Relaxed structures from a DFT study of one Ni atom on free-standing pristine monolayer 1H-MoSe2

They can include metastable forms and reference structures, such as a clean host or a free molecule. Learned potentials proposed many of the starting structures, and made any amorphous part.

A slab (Mo27NiSe54, net moment 2 μB), relaxed in r2SCAN+rVV10:
82
Lattice="14.8664 8.5831 0 -14.8664 8.5831 0 0 0 17" pbc="T T F"
Se -8.261 6.675 6.346
Se -4.955 6.676 6.346
Se 1.649 6.676 6.346
Se 4.955 6.675 6.346
Se -6.609 9.538 6.346
Se 3.303 9.538 6.346
Se 1.647 0.952 6.374
Se -3.304 3.807 6.362
Se -0.002 3.807 6.362
Se 3.302 3.81 6.354
Se 6.61 3.817 6.352
Se -11.57 6.679 6.362
Se -1.653 6.671 6.352
Se 8.265 6.679 6.362
Se 11.579 6.686 6.416
Se -9.916 9.539 6.354
Se -3.301 9.539 6.354
Se -0.005 9.539 6.354
Se 6.61 9.539 6.354
Se 9.914 9.535 6.374
Se 13.213 9.517 6.416
Se -4.951 12.402 6.362
Se -1.653 12.402 6.373
Se 1.645 12.402 6.362
Se 4.95 12.4 6.352
Se 8.258 12.393 6.354
Se -0.018 15.269 6.416
Mo 0.017 1.917 8.04
Mo 3.305 1.909 8.022
Mo -8.261 4.769 8.008
Mo -4.96 4.775 8.01
Mo -1.653 4.769 8.018
Mo 1.654 4.775 8.01
Mo 4.955 4.769 8.008
Mo 8.257 4.768 8.018
Mo -13.198 7.641 8.04
Mo -9.905 7.629 8.01
Mo -6.608 7.63 8.003
Mo -3.305 7.629 8.007
Mo -0.001 7.629 8.007
Mo 3.303 7.629 8.003
Mo 6.599 7.629 8.01
Mo 9.893 7.641 8.039
Mo -8.259 10.491 8.007
Mo -4.96 10.484 8.009
Mo -1.653 10.488 8.021
Mo 1.654 10.484 8.01
Mo 4.953 10.491 8.008
Mo 8.256 10.492 8.022
Mo 11.543 10.5 8.04
Mo -3.304 13.331 8.039
Mo -0.002 13.331 8.039
Mo 3.304 13.351 8.018
Mo 13.214 7.629 8.078
Se 1.665 0.962 9.697
Se -6.612 3.822 9.67
Se -3.317 3.84 9.679
Se 0.011 3.84 9.679
Se 3.307 3.822 9.67
Se 6.602 3.812 9.668
Se -11.536 6.674 9.679
Se -8.254 6.676 9.665
Se -4.96 6.682 9.665
Se -1.653 6.681 9.668
Se 1.653 6.682 9.665
Se 4.948 6.675 9.665
Se 8.23 6.674 9.679
Se -9.903 9.537 9.67
Se -6.612 9.532 9.665
Se -3.309 9.53 9.669
Se 0.003 9.53 9.67
Se 3.306 9.531 9.665
Se 6.598 9.537 9.67
Se 9.895 9.545 9.697
Se -4.972 12.375 9.679
Se -1.653 12.381 9.696
Se 1.666 12.375 9.679
Se 4.958 12.395 9.669
Se -1.653 1.067 9.763
Se 11.463 6.618 9.763
Se 0.098 15.201 9.763
Ni 13.214 7.628 10.654

A slab (Mo27NiSe54, net moment 2 μB), relaxed in r2SCAN+rVV10:
82
Lattice="14.8664 8.5831 0 -14.8664 8.5831 0 0 0 17" pbc="T T F"
Se -6.616 3.819 6.606
Se -3.299 3.811 6.636
Se 3.297 3.811 6.636
Se 6.613 3.819 6.605
Se -8.279 6.682 6.618
Se -4.962 6.676 6.599
Se -1.649 6.656 6.618
Se 1.647 6.656 6.618
Se 4.959 6.676 6.599
Se 8.277 6.683 6.618
Se -9.918 9.533 6.635
Se -6.606 9.541 6.599
Se -3.303 9.532 6.599
Se -0.001 9.528 6.605
Se 3.301 9.532 6.599
Se 6.603 9.541 6.599
Se 9.916 9.533 6.635
Se -4.941 12.411 6.618
Se -1.653 12.404 6.636
Se 1.651 12.404 6.635
Se 4.939 12.411 6.618
Se -0.001 3.777 6.685
Se -11.597 6.695 6.686
Se 11.595 6.695 6.686
Se -1.63 0.94 6.774
Se 1.628 0.941 6.773
Se -0.001 15.284 6.773
Mo -3.346 1.931 8.313
Mo 3.344 1.931 8.313
Mo -8.263 4.77 8.27
Mo -4.97 4.78 8.268
Mo -1.656 4.775 8.305
Mo 1.653 4.775 8.305
Mo 4.968 4.781 8.268
Mo 8.261 4.77 8.27
Mo -9.905 7.629 8.305
Mo -6.609 7.634 8.26
Mo -3.309 7.627 8.26
Mo -0.001 7.626 8.27
Mo 3.306 7.627 8.26
Mo 6.606 7.634 8.26
Mo 9.903 7.629 8.305
Mo -8.244 10.496 8.267
Mo -4.952 10.488 8.26
Mo -1.657 10.473 8.267
Mo 1.655 10.473 8.268
Mo 4.951 10.488 8.26
Mo 8.241 10.496 8.268
Mo -3.309 13.346 8.305
Mo -0.001 13.304 8.313
Mo 3.306 13.345 8.306
Mo 0 1.937 8.428
Mo -13.192 7.615 8.428
Mo 13.189 7.614 8.428
Se -6.617 3.82 9.925
Se 6.615 3.82 9.925
Se -8.238 6.671 9.936
Se -4.963 6.687 9.92
Se -1.66 6.697 9.935
Se 1.658 6.697 9.936
Se 4.961 6.687 9.921
Se 8.236 6.671 9.936
Se -6.595 9.537 9.92
Se -3.311 9.525 9.92
Se -0.001 9.527 9.925
Se 3.309 9.525 9.92
Se 6.593 9.537 9.921
Se -4.972 12.381 9.935
Se 4.969 12.381 9.936
Se -3.342 3.861 9.951
Se -0.001 3.878 10.009
Se 3.34 3.861 9.951
Se -11.51 6.645 10.008
Se 11.507 6.644 10.008
Se -9.853 9.546 9.951
Se 9.851 9.546 9.952
Se -1.675 12.342 9.951
Se 1.673 12.342 9.952
Se -1.848 1.066 10.136
Se 1.845 1.066 10.136
Se -0.002 15.034 10.136
Ni -0.002 0 10.401

A slab (Mo27NiSe54), relaxed in r2SCAN+rVV10:
82
Lattice="14.8664 8.5831 0 -14.8664 8.5831 0 0 0 17" pbc="T T F"
Se -4.957 6.697 6.346
Se -1.652 6.699 6.346
Se 4.953 6.699 6.346
Se 8.259 6.698 6.346
Se -3.306 9.561 6.346
Se 6.607 9.561 6.346
Se -1.649 0.974 6.374
Se 1.651 0.957 6.416
Se -6.613 3.84 6.352
Se -3.304 3.833 6.354
Se 0 3.83 6.362
Se 3.302 3.831 6.362
Se 6.606 3.834 6.354
Se -11.581 6.709 6.416
Se -8.267 6.702 6.362
Se 1.651 6.694 6.351
Se 11.568 6.702 6.362
Se -9.916 9.558 6.374
Se -6.612 9.562 6.354
Se 0.002 9.563 6.354
Se 3.299 9.563 6.354
Se 9.914 9.562 6.354
Se -4.952 12.423 6.351
Se -1.647 12.425 6.362
Se 1.651 12.426 6.374
Se 4.948 12.426 6.362
Se 0.016 15.292 6.416
Mo -3.307 1.932 8.022
Mo -0.019 1.94 8.039
Mo 3.321 1.94 8.039
Mo -8.259 4.791 8.018
Mo -4.957 4.792 8.007
Mo -1.657 4.798 8.01
Mo 1.651 4.793 8.017
Mo 4.958 4.798 8.009
Mo 8.259 4.792 8.007
Mo -9.895 7.664 8.039
Mo -6.601 7.652 8.009
Mo -3.305 7.652 8.003
Mo -0.002 7.652 8.007
Mo 3.303 7.652 8.007
Mo 6.606 7.653 8.003
Mo 9.903 7.652 8.01
Mo 13.196 7.664 8.04
Mo -8.257 10.515 8.021
Mo -4.956 10.514 8.007
Mo -1.657 10.508 8.009
Mo 1.65 10.511 8.022
Mo 4.958 10.508 8.01
Mo 8.257 10.513 8.007
Mo -3.306 13.374 8.018
Mo 0 13.354 8.039
Mo 3.301 13.355 8.04
Mo -13.216 7.653 8.078
Se -1.668 0.985 9.696
Se -6.604 3.835 9.668
Se -3.309 3.845 9.67
Se 6.61 3.845 9.669
Se -0.013 3.863 9.679
Se 3.315 3.864 9.678
Se -8.232 6.697 9.679
Se -4.95 6.698 9.665
Se -1.656 6.705 9.665
Se 1.651 6.704 9.668
Se 4.957 6.705 9.665
Se 8.251 6.698 9.665
Se 11.534 6.697 9.679
Se -9.897 9.569 9.696
Se -6.6 9.56 9.669
Se -3.308 9.554 9.665
Se -0.006 9.553 9.669
Se 3.307 9.553 9.669
Se 6.61 9.554 9.665
Se 9.901 9.56 9.67
Se -4.961 12.418 9.668
Se -1.669 12.398 9.679
Se 1.651 12.404 9.696
Se 4.97 12.398 9.679
Se 1.651 1.091 9.763
Se -11.466 6.643 9.763
Se -0.099 15.225 9.763
Ni -13.216 7.654 10.654

A slab (Mo27NiSe54, net moment 2 μB), relaxed in r2SCAN+rVV10:
82
Lattice="14.8664 8.5831 0 -14.8664 8.5831 0 0 0 17" pbc="T T F"
Se -6.597 3.808 6.731
Se 6.594 3.808 6.731
Se -8.255 6.672 6.738
Se -4.951 6.673 6.718
Se -1.652 6.682 6.738
Se 1.65 6.682 6.738
Se 4.949 6.673 6.718
Se 8.253 6.672 6.738
Se 11.53 6.657 6.75
Se -6.614 9.533 6.718
Se -3.305 9.543 6.718
Se 3.303 9.543 6.718
Se 6.612 9.533 6.718
Se -0.001 9.55 6.731
Se -4.962 12.396 6.738
Se 4.96 12.395 6.738
Se -3.29 3.8 6.771
Se 3.287 3.8 6.771
Se -0.001 3.852 6.75
Se -11.532 6.657 6.75
Se -9.932 9.531 6.771
Se 9.93 9.531 6.771
Se -1.648 12.418 6.771
Se 1.646 12.418 6.771
Se -1.627 0.939 6.949
Se 1.624 0.939 6.949
Se -0.001 15.289 6.949
Mo -8.243 4.759 8.39
Mo -4.955 4.782 8.394
Mo -1.645 4.803 8.428
Mo 1.643 4.803 8.428
Mo 4.953 4.782 8.394
Mo 8.241 4.759 8.39
Mo -9.886 7.605 8.428
Mo -6.594 7.629 8.38
Mo -3.312 7.642 8.38
Mo -0.001 7.649 8.39
Mo 3.309 7.642 8.38
Mo 6.592 7.629 8.38
Mo 9.884 7.606 8.428
Mo -8.25 10.483 8.394
Mo -4.964 10.478 8.38
Mo -1.665 10.485 8.394
Mo 1.663 10.485 8.394
Mo 4.962 10.478 8.38
Mo 8.247 10.483 8.394
Mo -3.338 13.341 8.428
Mo 3.336 13.341 8.428
Mo -3.35 1.934 8.465
Mo 3.348 1.934 8.465
Mo -0.001 13.299 8.465
Mo -0.001 2.128 8.565
Mo -13.025 7.519 8.565
Mo 13.022 7.519 8.565
Ni -0.001 0 9.449
Se -6.603 3.811 10.049
Se 6.6 3.811 10.049
Se -4.953 6.689 10.045
Se 4.95 6.689 10.045
Se -6.599 9.527 10.045
Se -3.318 9.534 10.045
Se -0.001 9.544 10.049
Se 3.316 9.534 10.045
Se 6.597 9.527 10.045
Se -3.329 3.869 10.082
Se 3.326 3.869 10.082
Se -8.209 6.66 10.055
Se -1.664 6.728 10.055
Se 1.662 6.728 10.055
Se 8.207 6.66 10.055
Se -9.853 9.53 10.082
Se 9.851 9.53 10.082
Se -4.996 12.362 10.055
Se -1.688 12.35 10.082
Se 1.686 12.35 10.082
Se 4.994 12.362 10.055
Se -0.001 3.989 10.176
Se -11.413 6.589 10.176
Se 11.411 6.589 10.176
Se -1.824 1.052 10.282
Se 1.821 1.052 10.282
Se -0.001 15.062 10.282
